Relaxed surfaces of Pd5Se2 (C2/c)

Miller indices refer to the conventional cell with roughly a = 13.9 Å, b = 6.1 Å, c = 5.6 Å, beta = 93.3°. A slab's termination, or an adsorbate's site, needn't be the most stable one. Unless it was free, the lattice is the bulk crystal's, which may come from another functional.

A (310) slab (60 Pd and 24 Se atoms), relaxed in r2SCAN with the first 46 atoms held:
84
Lattice="11.0723 0 0 5.0203 11.3912 0 0 0 24.1869" pbc="T T F"
Se 12.823 10.143 5.288
Se 9.898 7.06 5.54
Se 7.225 11.002 5.89
Se 4.742 6.784 6.023
Se 4.958 1.923 6.114
Pd 9.062 9.324 6.134
Se 9.262 1.69 6.158
Pd 14.532 8.855 6.262
Pd 11.736 8.326 6.403
Pd 6.227 8.762 6.354
Pd 15.91 11.232 6.408
Pd 11.078 11.162 6.563
Pd 13.668 6.317 7.092
Pd 1.752 1.666 7.23
Pd 7.068 2.12 7.349
Pd 3.881 3.762 7.304
Pd 8.263 7.013 7.34
Pd 9.26 3.774 7.372
Pd 10.917 5.901 7.423
Se 12.606 4.18 7.88
Pd 12.976 10.063 8.211
Pd 4.266 1.066 8.295
Se 7.206 4.809 8.251
Pd 5.675 6.878 8.294
Pd 7.473 10.259 8.271
Pd 9.498 0.949 8.462
Pd 4.739 9.515 8.637
Pd 10.237 9.552 8.622
Pd 5.383 3.515 9.536
Pd 10.919 3.515 9.536
Pd 3.636 5.761 9.6
Pd 9.172 5.761 9.6
Pd 1.052 0.618 9.701
Pd 6.588 0.618 9.701
Se 8.396 8.32 9.654
Se 13.932 8.32 9.654
Pd 2.614 3.014 9.912
Pd 8.151 3.014 9.912
Se 4.413 1.566 10.774
Se 9.949 1.566 10.774
Pd 8.841 10.515 10.823
Pd 14.377 10.515 10.823
Se 5.628 6.643 10.913
Se 11.164 6.643 10.913
Pd 6.22 9.085 10.864
Pd 11.756 9.085 10.864
Pd 12.922 5.175 11.633
Pd 7.388 5.172 11.936
Pd 8.98 7.608 11.897
Pd 11.912 2.537 11.973
Pd 3.461 7.668 11.973
Se 6.691 11.252 12.04
Se 12.144 11.338 11.984
Pd 6.698 2.467 12.098
Pd 4.538 4.619 12.095
Pd 10.181 4.769 12.175
Pd 9.166 0.908 12.982
Pd 11.514 7.442 13.138
Pd 4.859 10.014 13.093
Pd 10.285 10.199 13.057
Pd 4.464 1.723 13.369
Pd 7.673 9.405 13.437
Se 2.603 3.602 13.472
Pd 5.939 7.157 13.453
Pd 13.142 9.611 13.502
Se 8.584 4.43 14.009
Pd 1.827 1.26 14.225
Pd 13.716 6.126 14.264
Pd 10.521 2.857 14.354
Pd 5.979 4.266 14.359
Pd 8.746 6.852 14.55
Pd 7.847 2.31 14.894
Pd 3.922 8.441 15.108
Se 11.204 6.326 15.228
Pd 11.678 11.333 15.2
Pd 8.938 11.168 15.273
Se 4.801 6.183 15.361
Pd 10.693 8.737 15.457
Pd 6.057 10.364 15.527
Pd 14.487 11.297 15.478
Se 5.457 2.039 15.576
Se 8.105 8.961 15.826
Se 11.311 1.299 16.091
Se 12.966 9.461 16.092

A (310) slab with S added as an adsorbate (60 Pd, 1 S and 24 Se atoms), relaxed in r2SCAN with the first 46 atoms held:
85
Lattice="11.0723 0 0 5.0203 11.3912 0 0 0 24.1869" pbc="T T F"
Se 12.823 10.143 5.288
Se 9.898 7.06 5.54
Se 7.225 11.002 5.89
Se 4.742 6.784 6.023
Se 4.958 1.923 6.114
Pd 9.062 9.324 6.134
Se 9.262 1.69 6.158
Pd 14.532 8.855 6.262
Pd 11.736 8.326 6.403
Pd 6.227 8.762 6.354
Pd 15.91 11.232 6.408
Pd 11.078 11.162 6.563
Pd 13.668 6.317 7.092
Pd 1.752 1.666 7.23
Pd 7.068 2.12 7.349
Pd 3.881 3.762 7.304
Pd 8.263 7.013 7.34
Pd 9.26 3.774 7.372
Pd 10.917 5.901 7.423
Se 12.606 4.18 7.88
Pd 12.976 10.063 8.211
Pd 4.266 1.066 8.295
Se 7.206 4.809 8.251
Pd 5.675 6.878 8.294
Pd 7.473 10.259 8.271
Pd 9.498 0.949 8.462
Pd 4.739 9.515 8.637
Pd 10.237 9.552 8.622
Pd 5.383 3.515 9.536
Pd 10.919 3.515 9.536
Pd 3.636 5.761 9.6
Pd 9.172 5.761 9.6
Pd 1.052 0.618 9.701
Pd 6.588 0.618 9.701
Se 8.396 8.32 9.654
Se 13.932 8.32 9.654
Pd 2.614 3.014 9.912
Pd 8.151 3.014 9.912
Se 4.413 1.566 10.774
Se 9.949 1.566 10.774
Pd 8.841 10.515 10.823
Pd 14.377 10.515 10.823
Se 5.628 6.643 10.913
Se 11.164 6.643 10.913
Pd 6.22 9.085 10.864
Pd 11.756 9.085 10.864
Pd 12.9 5.076 11.643
Pd 7.36 5.174 11.812
Pd 3.472 7.633 11.914
Pd 9.082 7.606 11.946
Pd 11.907 2.454 12.041
Pd 4.576 4.492 12.045
Pd 10.09 4.724 11.999
Se 12.171 11.381 12.037
Se 6.689 11.26 12.075
Pd 6.853 2.471 12.238
Pd 9.298 1.027 13.067
Pd 12.015 7.288 13.082
Pd 4.831 9.97 13.061
Pd 10.371 10.083 13.063
Pd 5.916 7.267 13.301
Pd 4.517 1.772 13.366
Se 2.64 3.483 13.433
Pd 7.737 9.436 13.438
Pd 13.231 9.696 13.415
Se 8.369 4.716 13.978
Pd 3.372 5.862 14.148
Pd 10.446 3.405 14.259
Pd 0.809 0.964 14.443
Pd 5.934 4.532 14.446
Pd 9.849 6.534 14.458
Pd 7.918 2.547 15.035
Pd 6.71 0.114 15.06
Pd 8.992 11.123 15.22
Se 12.328 6.379 15.402
Se 8.855 8.565 15.434
Pd 11.332 8.709 15.426
Pd 14.747 10.94 15.421
Se 5.482 2.241 15.545
Pd 5.909 9.195 15.487
Se 5.126 6.848 15.586
Pd 14.071 8.186 15.607
Se 10.111 1.859 16.063
S 6.901 11.171 16.089
Se 12.908 10.082 16.675

A (310) slab with S added as an adsorbate (60 Pd, 1 S and 24 Se atoms), relaxed in r2SCAN with the first 46 atoms held:
85
Lattice="11.0723 0 0 5.0203 11.3912 0 0 0 24.1869" pbc="T T F"
Se 12.823 10.143 5.288
Se 9.898 7.06 5.54
Se 7.225 11.002 5.89
Se 4.742 6.784 6.023
Se 4.958 1.923 6.114
Pd 9.062 9.324 6.134
Se 9.262 1.69 6.158
Pd 14.532 8.855 6.262
Pd 11.736 8.326 6.403
Pd 6.227 8.762 6.354
Pd 15.91 11.232 6.408
Pd 11.078 11.162 6.563
Pd 13.668 6.317 7.092
Pd 1.752 1.666 7.23
Pd 7.068 2.12 7.349
Pd 3.881 3.762 7.304
Pd 8.263 7.013 7.34
Pd 9.26 3.774 7.372
Pd 10.917 5.901 7.423
Se 12.606 4.18 7.88
Pd 12.976 10.063 8.211
Pd 4.266 1.066 8.295
Se 7.206 4.809 8.251
Pd 5.675 6.878 8.294
Pd 7.473 10.259 8.271
Pd 9.498 0.949 8.462
Pd 4.739 9.515 8.637
Pd 10.237 9.552 8.622
Pd 5.383 3.515 9.536
Pd 10.919 3.515 9.536
Pd 3.636 5.761 9.6
Pd 9.172 5.761 9.6
Pd 1.052 0.618 9.701
Pd 6.588 0.618 9.701
Se 8.396 8.32 9.654
Se 13.932 8.32 9.654
Pd 2.614 3.014 9.912
Pd 8.151 3.014 9.912
Se 4.413 1.566 10.774
Se 9.949 1.566 10.774
Pd 8.841 10.515 10.823
Pd 14.377 10.515 10.823
Se 5.628 6.643 10.913
Se 11.164 6.643 10.913
Pd 6.22 9.085 10.864
Pd 11.756 9.085 10.864
Pd 12.935 5.127 11.638
Pd 7.354 5.127 11.654
Pd 6.576 2.407 12.044
Pd 11.888 2.526 12.01
Pd 4.506 4.42 11.969
Pd 3.39 7.671 11.976
Pd 9.202 7.747 11.963
Se 12.142 11.301 11.956
Se 6.675 11.206 12.056
Pd 10.191 4.841 12.332
Pd 9.193 0.837 13.025
Pd 4.827 9.962 13.126
Pd 10.28 10.308 13.114
Pd 5.788 7.053 13.352
Pd 11.984 7.105 13.377
Pd 4.438 1.605 13.531
Se 2.675 3.39 13.453
Se 8.154 3.74 13.531
Pd 7.527 9.251 13.482
Pd 13.139 9.649 13.509
Pd 3.289 5.719 14.083
Pd 1.716 1.144 14.235
Pd 8.234 6.18 14.219
Pd 5.875 4.325 14.318
Pd 10.313 2.89 14.39
Se 10.572 5.559 14.695
Pd 7.341 1.86 14.82
Pd 9.92 8.197 14.862
Pd 3.758 8.213 15.086
Pd 8.722 10.959 15.308
Se 12.327 8.419 15.526
Pd 11.589 10.737 15.542
Se 5.168 6.278 15.58
Pd 14.29 11.356 15.576
Pd 5.86 10.395 15.709
Se 5.215 1.411 15.885
Se 7.783 8.801 15.882
Se 11.189 1.411 16.092
S 15.083 9.656 16.852

A (310) slab with S added as an adsorbate (60 Pd, 1 S and 24 Se atoms), relaxed in r2SCAN with the first 46 atoms held:
85
Lattice="11.0723 0 0 5.0203 11.3912 0 0 0 24.1869" pbc="T T F"
Se 12.823 10.143 5.288
Se 9.898 7.06 5.54
Se 7.225 11.002 5.89
Se 4.742 6.784 6.023
Se 4.958 1.923 6.114
Pd 9.062 9.324 6.134
Se 9.262 1.69 6.158
Pd 14.532 8.855 6.262
Pd 11.736 8.326 6.403
Pd 6.227 8.762 6.354
Pd 15.91 11.232 6.408
Pd 11.078 11.162 6.563
Pd 13.668 6.317 7.092
Pd 1.752 1.666 7.23
Pd 7.068 2.12 7.349
Pd 3.881 3.762 7.304
Pd 8.263 7.013 7.34
Pd 9.26 3.774 7.372
Pd 10.917 5.901 7.423
Se 12.606 4.18 7.88
Pd 12.976 10.063 8.211
Pd 4.266 1.066 8.295
Se 7.206 4.809 8.251
Pd 5.675 6.878 8.294
Pd 7.473 10.259 8.271
Pd 9.498 0.949 8.462
Pd 4.739 9.515 8.637
Pd 10.237 9.552 8.622
Pd 5.383 3.515 9.536
Pd 10.919 3.515 9.536
Pd 3.636 5.761 9.6
Pd 9.172 5.761 9.6
Pd 1.052 0.618 9.701
Pd 6.588 0.618 9.701
Se 8.396 8.32 9.654
Se 13.932 8.32 9.654
Pd 2.614 3.014 9.912
Pd 8.151 3.014 9.912
Se 4.413 1.566 10.774
Se 9.949 1.566 10.774
Pd 8.841 10.515 10.823
Pd 14.377 10.515 10.823
Se 5.628 6.643 10.913
Se 11.164 6.643 10.913
Pd 6.22 9.085 10.864
Pd 11.756 9.085 10.864
Pd 7.435 5.182 11.807
Pd 12.971 5.161 11.799
Pd 11.977 2.448 11.94
Pd 9.036 7.585 11.871
Pd 4.582 4.558 11.972
Pd 10.202 4.604 12.016
Pd 3.408 7.665 11.953
Se 6.653 11.244 12.012
Se 12.135 11.38 12.041
Pd 6.56 2.454 12.16
Pd 9.271 0.942 13.072
Pd 10.344 9.921 13.051
Pd 11.658 7.209 13.246
Pd 4.88 9.916 13.167
Pd 6.045 7.273 13.288
Pd 7.72 9.512 13.295
Pd 13.179 9.689 13.456
Pd 4.262 2.154 13.68
Se 2.196 3.574 13.756
Se 8.709 4.953 13.906
Pd 3.513 5.88 14.132
Pd 1.577 1.053 14.212
Pd 10.704 3.122 14.326
Pd 6.116 4.581 14.253
Pd 6.531 0.532 14.584
Pd 8.923 7.317 14.561
Pd 8.066 2.799 14.947
Pd 8.936 11.076 15.197
Pd 14.599 8.4 15.344
Se 12.662 6.822 15.431
Pd 11.235 8.898 15.444
Pd 15.46 11.251 15.519
Se 5.685 2.578 15.606
Se 5.371 6.748 15.586
Pd 6.395 9.035 15.587
Se 13.17 10.427 15.874
S 9.861 2.001 16.116
Se 8.947 8.914 16.341
Se 6.754 11.325 16.371

A (310) slab (60 Pd and 24 Se atoms), relaxed in r2SCAN with the first 46 atoms held:
84
Lattice="11.0723 0 0 5.0203 11.3912 0 0 0 24.1869" pbc="T T F"
Se 12.823 10.143 5.288
Se 9.898 7.06 5.54
Se 7.225 11.002 5.89
Se 4.742 6.784 6.023
Se 4.958 1.923 6.114
Pd 9.062 9.324 6.134
Se 9.262 1.69 6.158
Pd 14.532 8.855 6.262
Pd 11.736 8.326 6.403
Pd 6.227 8.762 6.354
Pd 15.91 11.232 6.408
Pd 11.078 11.162 6.563
Pd 13.668 6.317 7.092
Pd 1.752 1.666 7.23
Pd 7.068 2.12 7.349
Pd 3.881 3.762 7.304
Pd 8.263 7.013 7.34
Pd 9.26 3.774 7.372
Pd 10.917 5.901 7.423
Se 12.606 4.18 7.88
Pd 12.976 10.063 8.211
Pd 4.266 1.066 8.295
Se 7.206 4.809 8.251
Pd 5.675 6.878 8.294
Pd 7.473 10.259 8.271
Pd 9.498 0.949 8.462
Pd 4.739 9.515 8.637
Pd 10.237 9.552 8.622
Pd 5.383 3.515 9.536
Pd 10.919 3.515 9.536
Pd 3.636 5.761 9.6
Pd 9.172 5.761 9.6
Pd 1.052 0.618 9.701
Pd 6.588 0.618 9.701
Se 8.396 8.32 9.654
Se 13.932 8.32 9.654
Pd 2.614 3.014 9.912
Pd 8.151 3.014 9.912
Se 4.413 1.566 10.774
Se 9.949 1.566 10.774
Pd 8.841 10.515 10.823
Pd 14.377 10.515 10.823
Se 5.628 6.643 10.913
Se 11.164 6.643 10.913
Pd 6.22 9.085 10.864
Pd 11.756 9.085 10.864
Pd 12.951 5.097 11.733
Pd 3.404 7.631 11.925
Pd 9.009 7.613 11.893
Pd 10.113 4.519 11.971
Pd 4.559 4.747 11.999
Se 6.705 11.259 11.997
Se 12.174 11.317 12.041
Pd 11.979 2.369 12.051
Pd 6.339 2.484 12.131
Pd 7.42 5.244 12.096
Pd 9.215 1.06 13.04
Pd 3.546 2.407 13.015
Pd 4.802 10.045 13.036
Pd 10.42 9.883 13.072
Pd 11.687 7.163 13.223
Pd 5.954 7.46 13.291
Pd 7.777 9.565 13.434
Pd 13.226 9.59 13.425
Se 1.89 3.932 13.887
Se 8.983 5.131 14.036
Pd 3.143 6.114 14.287
Pd 1.393 0.611 14.359
Pd 7.836 3.067 14.354
Pd 10.581 3.173 14.362
Pd 5.713 4.884 14.433
Pd 9.286 7.481 14.639
Pd 6.995 0.415 14.688
Se 5.433 2.427 14.685
Pd 4.161 0.244 14.82
Pd 14.925 11.183 15.32
Pd 5.933 9.329 15.48
Se 12.178 6.951 15.597
Se 5.058 7.054 15.555
Pd 11.223 9.208 15.631
Pd 14.092 8.516 15.723
Se 8.536 9.504 15.792
Se 11.211 1.63 16.137
Se 12.989 10.613 16.613
